Computed properties of Nb5CrRuPd (Pmm2)

This crystal was built from V6RuPd (Pm-3; itself a constructed crystal) by replacing V by Cr, then replacing 83.3% of the Cr by Nb in an ordered pattern.

How was it computed?
The geometry is from PBEsol (GPAW, 550 eV cutoff) under symmetry constraints. Values from the machine-learned potential PET-OMat-S follow a separate relaxation.

Computing times, on virtual CPUs of a shared Intel Xeon server
Method | k-points | One run
PBEsol (GPAW) | 9×9×9 | 6.2 min on 8 CPUs
PET-OMat-S | n/a | under 1 s on 1 CPU
One run is the wall time to compute the 8-atom cell from scratch, at fixed geometry with those k-points, plus any analysis of its bands, orbitals and charges, which differs between methods.

The density of states is a broadened average over interpolated bands, and can be 20% or more from the value at the Fermi level itself. The spins were started parallel, and another order may lie lower.

Where are the atoms?
The crystal is orthorhombic (Pmm2). Its primitive cell in JSON:
{"lattice_angstrom": [[5.058, 0.0, 0.0], [0.0, 5.0584, 0.0], [0.0, 0.0, 5.0129]], "species": ["Nb", "Nb", "Nb", "Nb", "Nb", "Cr", "Ru", "Pd"], "fractional": [[0.246, 0.0, 0.5057], [0.754, 0.0, 0.5057], [0.5, 0.248, 0.9935], [0.5, 0.752, 0.9935], [0.0, 0.5, 0.2435], [0.0, 0.5, 0.7525], [0.0, 0.0, 0.0064], [0.5, 0.5, 0.4992]]}

What does the calculation predict?
Property | PBEsol | PET-OMat-S
Formation energy (eV/atom) | −0.103 | −0.066
Spin moment per atom (μB) | 0.15 | n/a
Volume per atom (Å³) | 16.03 | 16.62
Bulk modulus (GPa) | n/a | 195
Density of states within 0.4 eV of E_F (states/eV per atom) | 0.91 | n/a

It has no band gap in PBEsol, and the states at the Fermi level are mainly Nb d and Cr d.

What is known of its stability?
At 0 K, PET-OMat-S finds no imaginary vibration in a supercell of 64 atoms. Its PBEsol energy of mixing from Cr6RuPd and Nb6RuPd in the Pm-3 structure is +35 meV/atom.